Relaxed structures from a DFT study of HfCl4 adsorbed on Hf/N-terminated HfN(100)

They can include metastable forms and reference structures, such as a clean host or a free molecule. Learned potentials proposed many of the starting structures, and made any amorphous part.

A slab (Cl4Hf41N40), relaxed in rev-vdW-DF2 with the first 40 atoms held:
85
Lattice="10.1277 0 0 0 10.1277 0 0 0 22.5" pbc="T T F"
N 0.01 0 6
Hf 5.074 0 6
N 3.048 1.013 6
Hf 8.112 1.013 6
Hf 1.023 2.026 6
N 6.087 2.026 6
Hf 4.061 3.038 6
N 9.125 3.038 6
N 2.035 4.051 6
Hf 7.099 4.051 6
Hf 0.01 5.064 6
N 5.074 5.064 6
Hf 3.048 6.077 6
N 8.112 6.077 6
N 1.023 7.089 6
Hf 6.087 7.089 6
N 4.061 8.102 6
Hf 9.125 8.102 6
Hf 2.035 9.115 6
N 7.099 9.115 6
Hf 0.01 0 8.265
N 5.074 0 8.265
Hf 3.048 1.013 8.265
N 8.112 1.013 8.265
N 1.023 2.026 8.265
Hf 6.087 2.026 8.265
N 4.061 3.038 8.265
Hf 9.125 3.038 8.265
Hf 2.035 4.051 8.265
N 7.099 4.051 8.265
N 0.01 5.064 8.265
Hf 5.074 5.064 8.265
N 3.048 6.077 8.265
Hf 8.112 6.077 8.265
Hf 1.023 7.089 8.265
N 6.087 7.089 8.265
Hf 4.061 8.102 8.265
N 9.125 8.102 8.265
N 2.035 9.115 8.265
Hf 7.099 9.115 8.265
Hf 8.083 1.006 10.518
Hf 1.035 2.016 10.514
Hf 4.068 3.009 10.518
Hf 7.09 4.038 10.514
Hf 0.01 5.064 10.524
Hf 3.058 6.089 10.514
Hf 6.08 7.119 10.518
Hf 9.112 8.111 10.514
Hf 2.065 9.122 10.518
N 0.01 0 10.567
N 3.047 1.011 10.566
N 6.084 2.027 10.566
N 9.124 3.031 10.56
N 2.043 4.051 10.56
N 5.074 5.064 10.567
N 8.104 6.077 10.56
N 1.024 7.097 10.56
N 4.063 8.101 10.566
N 7.101 9.117 10.566
Hf 5.074 0 10.679
Hf 0.01 0 12.697
Hf 9.132 3.048 12.696
Hf 2.026 4.059 12.696
Hf 5.074 5.064 12.697
Hf 8.122 6.07 12.696
Hf 1.015 7.08 12.696
Hf 3.012 1.032 12.832
N 8.142 1.024 12.788
N 0.995 2.037 12.796
Hf 6.105 2.062 12.832
N 4.05 3.069 12.788
N 7.111 4.079 12.796
N 3.037 6.049 12.796
N 6.097 7.059 12.788
Hf 4.042 8.066 12.832
N 9.153 8.091 12.796
N 2.005 9.104 12.788
Hf 7.135 9.097 12.832
N 5.074 0 12.883
N 0.01 5.064 12.852
Hf 5.073 0 15.002
Cl 2.869 1.098 15.44
Cl 6.17 2.205 15.441
Cl 3.975 7.924 15.44
Cl 7.277 9.031 15.441

A slab (Cl4Hf41N40), relaxed in rev-vdW-DF2 with the first 40 atoms held:
85
Lattice="10.1277 0 0 0 10.1277 0 0 0 22.5" pbc="T T F"
N 0.01 0 6
Hf 5.074 0 6
N 3.048 1.013 6
Hf 8.112 1.013 6
Hf 1.023 2.026 6
N 6.087 2.026 6
Hf 4.061 3.038 6
N 9.125 3.038 6
N 2.035 4.051 6
Hf 7.099 4.051 6
Hf 0.01 5.064 6
N 5.074 5.064 6
Hf 3.048 6.077 6
N 8.112 6.077 6
N 1.023 7.089 6
Hf 6.087 7.089 6
N 4.061 8.102 6
Hf 9.125 8.102 6
Hf 2.035 9.115 6
N 7.099 9.115 6
Hf 0.01 0 8.265
N 5.074 0 8.265
Hf 3.048 1.013 8.265
N 8.112 1.013 8.265
N 1.023 2.026 8.265
Hf 6.087 2.026 8.265
N 4.061 3.038 8.265
Hf 9.125 3.038 8.265
Hf 2.035 4.051 8.265
N 7.099 4.051 8.265
N 0.01 5.064 8.265
Hf 5.074 5.064 8.265
N 3.048 6.077 8.265
Hf 8.112 6.077 8.265
Hf 1.023 7.089 8.265
N 6.087 7.089 8.265
Hf 4.061 8.102 8.265
N 9.125 8.102 8.265
N 2.035 9.115 8.265
Hf 7.099 9.115 8.265
Hf 5.08 0.006 10.534
Hf 8.118 1.019 10.517
Hf 1.017 2.031 10.517
Hf 4.061 3.039 10.538
N 9.125 3.038 10.485
Hf 7.105 4.045 10.517
Hf 0.004 5.058 10.516
Hf 3.042 6.071 10.534
Hf 6.092 7.083 10.534
Hf 9.125 8.103 10.538
Hf 2.03 9.121 10.534
N 0.009 0.002 10.597
N 3.051 1.016 10.567
N 6.088 2.026 10.597
N 2.034 4.051 10.597
N 5.071 5.061 10.567
N 8.113 6.075 10.597
N 1.019 7.093 10.567
N 4.061 8.102 10.566
N 7.103 9.112 10.568
Hf 3.059 1.015 12.718
Hf 9.124 3.039 12.699
Hf 5.063 5.062 12.719
Hf 1.021 7.1 12.719
Hf 4.061 8.102 12.712
Hf 7.101 9.105 12.719
Hf 0.002 0.039 12.826
N 8.102 0.987 12.754
N 1.048 2.015 12.753
Hf 6.125 2.034 12.824
N 4.061 3.039 12.845
Hf 1.997 4.043 12.823
N 7.074 4.061 12.754
N 0.02 5.09 12.753
Hf 8.12 6.038 12.824
N 3.04 6.08 12.85
N 6.084 7.081 12.849
N 9.125 8.103 12.845
N 2.038 9.123 12.849
N 5.082 10.125 12.85
Cl 9.922 0.639 15.555
Cl 6.727 2.243 15.558
Hf 9.124 3.038 15.608
Cl 1.395 3.836 15.555
Cl 8.328 5.437 15.556
